Relaxed structures from a DFT study of the etch step *Zn + *OH + HI(g) → *Zn-I + H2O(g) (HI turning OH into H2O, with its I going to Zn) on amorphous InGaZnO4 with 6.9 OH per nm²

They can include metastable forms and reference structures, such as a clean host or a free molecule. Learned potentials proposed many of the starting structures, and made any amorphous part.

A slab (Ga12H15IIn12O55Zn12), relaxed in r2SCAN+rVV10 with the first 49 atoms held:
107
Lattice="10.829 0 0 0.3179 10.7511 0 0 0 27.5" pbc="T T F"
H 6.159 1.301 6.038
H 9.985 6.903 6
O 6.706 1.677 6.732
H 1.831 8.44 6.737
O 10.09 6.826 6.95
O 8.868 9.608 7.05
H 6.772 5.285 7.134
O 2.513 8.651 7.381
H 3.297 10.146 7.561
Zn 3.717 7.121 7.902
Zn 6.086 3.032 8.03
O 6.423 4.947 7.963
O 2.601 5.678 8.016
In 7.698 0.346 8.124
Zn 0.766 6.134 8.088
Ga 9.493 8.29 8.071
O 3.888 10.652 8.162
O 5.386 7.717 8.442
O 4.489 2.702 9.114
O 0.259 7.92 9.051
O 1.716 3.176 9.243
Zn 1.709 9.127 9.236
Ga 4.83 9.322 9.173
O 7.258 2.042 9.269
In 2.622 1.39 9.402
H 9.552 5.044 9.396
O 10.501 5.272 9.447
O 6.345 10.305 9.376
O 8.415 7.617 9.45
In 3.377 4.463 9.578
In 6.727 6.307 9.645
O 9.246 10.389 9.787
O 0.994 0.127 9.881
O 3.435 8.629 10.243
In 5.629 1.426 10.6
O 8.09 4.944 10.619
O 4.987 5.459 10.582
Ga 10.218 0.599 10.681
O 9.913 2.411 10.734
Zn 8.079 2.971 10.749
In 10.23 7.105 10.838
In 7.68 9.351 10.783
In 0.573 3.853 10.89
O 3.678 0.929 11.12
O 2.184 5.177 11.183
Zn 4.381 7.154 11.381
O 6.287 7.765 11.385
O 6.467 2.804 11.964
Zn 2.419 8.977 11.968
O 0.555 8.511 11.886
O 6.585 0.076 11.967
O 1.539 2.359 12.116
O 10.401 5.542 12.211
Zn 5.671 4.57 12.29
Ga 8.68 4.986 12.431
O 9.964 0.344 12.526
O 8.754 8.313 12.483
Ga 2.895 1.186 12.865
O 3.307 7.321 12.905
Ga 7.087 7.535 13.067
Ga 10.273 9.34 13.098
O 8.911 3.31 13.193
O 7.184 5.712 13.215
In 2.318 5.431 13.279
O 3.055 10.105 13.319
In 10.755 2.182 13.447
In 6.549 1.259 13.598
O 4.264 4.598 13.656
O 4.459 1.646 13.871
O 6.01 8.422 14.225
Zn 4.095 8.614 14.175
O 1.624 1.328 14.449
O 0.969 4.067 14.523
Ga 4.733 3.233 14.763
O 1.335 6.595 14.817
O 10.77 9.598 14.855
O 6.608 2.944 15.025
Ga 8.406 3.386 14.993
O 7.767 10.75 15.017
Zn 1.873 10.294 15.199
H 1.852 7.291 15.275
O 9.725 2.128 15.439
O 9.114 4.981 15.541
Ga 6.902 9.237 15.633
Zn 9.215 0.321 15.724
Ga 0.214 5.369 15.731
O 2.89 8.706 15.74
O 8.229 8.005 15.946
In 1.524 2.564 16.089
O 3.639 3.116 16.275
Zn 10.222 8.473 16.348
H 3.452 8.864 16.513
Ga 8.523 6.351 16.673
O 5.585 9.58 16.833
H 3.753 3.881 16.865
O 1.411 0.69 17.014
O 10.358 6.688 16.965
H 5.53 10.517 17.043
O 0.961 4.285 17.169
O 10.006 10.146 17.398
H 0.624 0.449 17.525
I 4.36 6.204 17.825
H 2.74 6.345 17.757
O 7.302 5.806 17.874
H 0.533 4.348 18.027
H 9.345 10.092 18.093
H 7.452 4.906 18.175

A slab (Ga12H15IIn12O55Zn12), relaxed in r2SCAN+rVV10 with the first 49 atoms held:
107
Lattice="10.829 0 0 0.3179 10.7511 0 0 0 27.5" pbc="T T F"
H 6.159 1.301 6.038
H 9.985 6.903 6
O 6.706 1.677 6.732
H 1.831 8.44 6.737
O 10.09 6.826 6.95
O 8.868 9.608 7.05
H 6.772 5.285 7.134
O 2.513 8.651 7.381
H 3.297 10.146 7.561
Zn 3.717 7.121 7.902
Zn 6.086 3.032 8.03
O 6.423 4.947 7.963
O 2.601 5.678 8.016
In 7.698 0.346 8.124
Zn 0.766 6.134 8.088
Ga 9.493 8.29 8.071
O 3.888 10.652 8.162
O 5.386 7.717 8.442
O 4.489 2.702 9.114
O 0.259 7.92 9.051
O 1.716 3.176 9.243
Zn 1.709 9.127 9.236
Ga 4.83 9.322 9.173
O 7.258 2.042 9.269
In 2.622 1.39 9.402
H 9.552 5.044 9.396
O 10.501 5.272 9.447
O 6.345 10.305 9.376
O 8.415 7.617 9.45
In 3.377 4.463 9.578
In 6.727 6.307 9.645
O 9.246 10.389 9.787
O 0.994 0.127 9.881
O 3.435 8.629 10.243
In 5.629 1.426 10.6
O 8.09 4.944 10.619
O 4.987 5.459 10.582
Ga 10.218 0.599 10.681
O 9.913 2.411 10.734
Zn 8.079 2.971 10.749
In 10.23 7.105 10.838
In 7.68 9.351 10.783
In 0.573 3.853 10.89
O 3.678 0.929 11.12
O 2.184 5.177 11.183
Zn 4.381 7.154 11.381
O 6.287 7.765 11.385
O 6.467 2.804 11.964
Zn 2.419 8.977 11.968
O 0.568 8.497 11.894
O 6.578 0.07 11.969
O 1.541 2.347 12.09
O 10.398 5.545 12.213
Zn 5.672 4.567 12.29
Ga 8.682 4.971 12.445
O 9.99 0.341 12.531
O 8.774 8.319 12.479
Ga 2.909 1.214 12.865
O 3.32 7.322 12.919
Ga 7.12 7.531 13.055
Ga 10.298 9.343 13.109
O 8.898 3.284 13.183
O 7.175 5.714 13.2
In 2.321 5.406 13.286
O 3.025 10.105 13.346
In 10.768 2.203 13.449
In 6.592 1.277 13.587
O 4.259 4.565 13.639
O 4.483 1.626 13.873
Zn 4.185 8.662 14.024
O 6.07 8.477 14.203
O 1.672 1.38 14.436
O 0.966 4.059 14.472
Ga 4.751 3.22 14.773
O 1.407 6.593 14.896
O 10.847 9.58 14.863
O 7.534 0.001 14.976
O 6.623 2.939 14.999
Ga 8.414 3.391 15.008
Zn 1.877 10.341 15.168
O 9.747 2.139 15.428
O 9.12 5.028 15.399
H 2.092 6.745 15.575
Ga 7.008 9.255 15.599
Ga 0.185 5.325 15.711
Zn 9.27 0.342 15.771
O 8.268 7.996 15.935
O 3.467 9.142 15.902
In 1.575 2.585 16.099
O 3.657 3.175 16.28
Zn 10.26 8.434 16.345
H 4.354 9.507 16.354
H 3.291 8.334 16.452
Ga 8.519 6.304 16.654
H 3.733 4.013 16.785
O 1.421 0.662 16.943
O 10.346 6.651 16.94
O 5.713 9.682 16.851
O 0.718 4.156 17.171
O 10.049 10.107 17.388
H 0.686 0.426 17.526
I 3.686 6.335 17.636
H 5.742 9.121 17.634
H 6.463 5.902 17.727
H 1.221 4.633 17.844
O 7.356 5.536 17.752
H 9.428 10.078 18.12

A slab (Ga12H13IIn12O54Zn12), relaxed in r2SCAN+rVV10 with the first 49 atoms held:
104
Lattice="10.829 0 0 0.3179 10.7511 0 0 0 27.5" pbc="T T F"
H 6.16 1.3 6.04
H 9.98 6.9 6
O 6.71 1.68 6.73
H 1.83 8.44 6.74
O 10.09 6.83 6.95
O 8.87 9.61 7.05
H 6.77 5.29 7.13
O 2.51 8.65 7.38
H 3.3 10.15 7.56
Zn 3.72 7.12 7.9
Zn 6.09 3.03 8.03
O 6.42 4.95 7.96
O 2.6 5.68 8.02
In 7.7 0.35 8.12
Zn 0.77 6.13 8.09
Ga 9.49 8.29 8.07
O 3.89 10.65 8.16
O 5.39 7.72 8.44
O 0.26 7.92 9.05
O 4.49 2.7 9.11
O 1.72 3.18 9.24
Zn 1.71 9.13 9.24
Ga 4.83 9.32 9.17
O 7.26 2.04 9.27
In 2.62 1.39 9.4
H 9.55 5.04 9.4
O 10.5 5.27 9.45
O 8.42 7.62 9.45
O 6.35 10.31 9.38
In 3.38 4.46 9.58
In 6.73 6.31 9.65
O 9.25 10.39 9.79
O 0.99 0.13 9.88
O 3.44 8.63 10.24
In 5.63 1.43 10.6
O 8.09 4.94 10.62
O 4.99 5.46 10.58
Ga 10.22 0.6 10.68
O 9.91 2.41 10.73
Zn 8.08 2.97 10.75
In 10.23 7.1 10.84
In 7.68 9.35 10.78
In 0.57 3.85 10.89
O 3.68 0.93 11.12
O 2.18 5.18 11.18
Zn 4.38 7.15 11.38
O 6.29 7.77 11.38
O 6.47 2.8 11.96
Zn 2.42 8.98 11.97
O 0.583 8.497 11.879
O 6.577 0.076 11.958
O 1.541 2.352 12.111
O 10.397 5.519 12.206
Zn 5.682 4.583 12.286
Ga 8.674 4.971 12.436
O 8.802 8.323 12.387
O 9.997 0.338 12.523
Ga 2.898 1.202 12.866
O 3.311 7.328 12.921
Ga 7.182 7.562 13.122
Ga 10.292 9.33 13.079
O 8.894 3.27 13.163
O 7.175 5.722 13.199
In 2.295 5.429 13.254
In 10.754 2.176 13.435
O 3.011 10.101 13.378
In 6.539 1.265 13.575
O 4.245 4.602 13.638
O 4.448 1.646 13.878
Zn 4.151 8.646 14.09
O 6.037 8.59 14.152
O 1.663 1.383 14.469
O 0.965 4.08 14.497
O 1.125 6.643 14.64
Ga 4.723 3.245 14.753
O 10.832 9.629 14.827
O 7.518 0.063 14.966
O 6.582 2.937 15.006
Ga 8.377 3.328 14.965
H 1.681 7.247 15.157
O 8.372 7.85 15.154
Zn 1.837 10.357 15.179
O 9.748 2.142 15.43
O 9.084 4.928 15.435
Ga 7.145 9.209 15.499
Ga 10.957 5.373 15.663
Zn 9.263 0.358 15.79
In 1.488 2.649 16.085
Zn 10.242 8.424 16.21
O 3.616 3.214 16.268
Ga 8.397 6.394 16.329
I 3.241 8.56 16.599
H 3.738 3.965 16.859
O 10.197 6.679 16.869
O 1.228 0.795 16.985
O 0.952 4.398 17.128
O 6.949 6.088 17.316
O 6.797 9.088 17.278
O 9.699 9.953 17.331
H 6.59 6.951 17.569
H 6.03 9.588 17.569
H 0.626 0.596 17.709
H 8.844 9.799 17.756
H 0.504 4.503 17.972

A slab (Ga12H13IIn12O54Zn12), relaxed in r2SCAN+rVV10 with the first 49 atoms held:
104
Lattice="10.829 0 0 0.3179 10.7511 0 0 0 27.5" pbc="T T F"
H 6.159 1.301 6.038
H 9.985 6.903 6
O 6.706 1.677 6.732
H 1.831 8.44 6.737
O 10.09 6.826 6.95
O 8.868 9.608 7.05
H 6.772 5.285 7.134
O 2.513 8.651 7.381
H 3.297 10.146 7.561
Zn 3.717 7.121 7.902
Zn 6.086 3.032 8.03
O 6.423 4.947 7.963
O 2.601 5.678 8.016
In 7.698 0.346 8.124
Zn 0.766 6.134 8.088
Ga 9.493 8.29 8.071
O 3.888 10.652 8.162
O 5.386 7.717 8.442
O 4.489 2.702 9.114
O 0.259 7.92 9.051
O 1.716 3.176 9.243
Zn 1.709 9.127 9.236
Ga 4.83 9.322 9.173
O 7.258 2.042 9.269
In 2.622 1.39 9.402
H 9.552 5.044 9.396
O 10.501 5.272 9.447
O 6.345 10.305 9.376
O 8.415 7.617 9.45
In 3.377 4.463 9.578
In 6.727 6.307 9.645
O 9.246 10.389 9.787
O 0.994 0.127 9.881
O 3.435 8.629 10.243
In 5.629 1.426 10.6
O 8.09 4.944 10.619
O 4.987 5.459 10.582
Ga 10.218 0.599 10.681
O 9.913 2.411 10.734
Zn 8.079 2.971 10.749
In 10.23 7.105 10.838
In 7.68 9.351 10.783
In 0.573 3.853 10.89
O 3.678 0.929 11.12
O 2.184 5.177 11.183
Zn 4.381 7.154 11.381
O 6.287 7.765 11.385
O 6.467 2.804 11.964
Zn 2.419 8.977 11.968
O 0.565 8.5 11.898
O 6.58 0.075 11.966
O 1.536 2.357 12.12
O 10.405 5.54 12.214
Zn 5.681 4.58 12.28
Ga 8.682 4.981 12.434
O 8.771 8.324 12.432
O 9.967 0.342 12.524
Ga 2.888 1.192 12.861
O 3.288 7.32 12.899
Ga 7.127 7.546 13.093
Ga 10.272 9.343 13.085
O 8.915 3.295 13.171
O 7.185 5.716 13.21
In 2.294 5.443 13.275
O 3.035 10.111 13.33
In 10.754 2.173 13.449
In 6.508 1.238 13.599
O 4.26 4.625 13.642
O 4.429 1.667 13.883
O 5.983 8.49 14.166
Zn 4.085 8.609 14.151
O 1.624 1.337 14.463
O 0.987 4.07 14.525
Ga 4.751 3.267 14.742
O 1.278 6.616 14.824
O 10.782 9.647 14.858
O 6.599 2.92 14.995
Ga 8.392 3.331 14.971
O 7.733 10.746 15.035
Zn 1.912 10.305 15.211
H 1.844 7.264 15.296
O 9.719 2.087 15.409
O 8.357 7.88 15.36
O 9.109 4.905 15.51
Ga 7.005 9.147 15.561
Zn 9.184 0.31 15.741
Ga 0.184 5.334 15.739
O 2.909 8.685 15.742
In 1.593 2.597 16.08
Zn 10.252 8.34 16.129
O 3.676 3.236 16.274
Ga 8.42 6.352 16.44
H 3.419 8.777 16.556
H 3.792 3.984 16.87
O 10.241 6.644 16.92
O 1.584 0.722 17.007
O 5.95 8.958 17.024
O 0.96 4.28 17.175
O 6.957 6.054 17.41
H 6.482 6.893 17.51
H 6.185 9.558 17.738
H 1.005 0.522 17.75
H 0.491 4.311 18.014
I 9.596 10.081 18.169
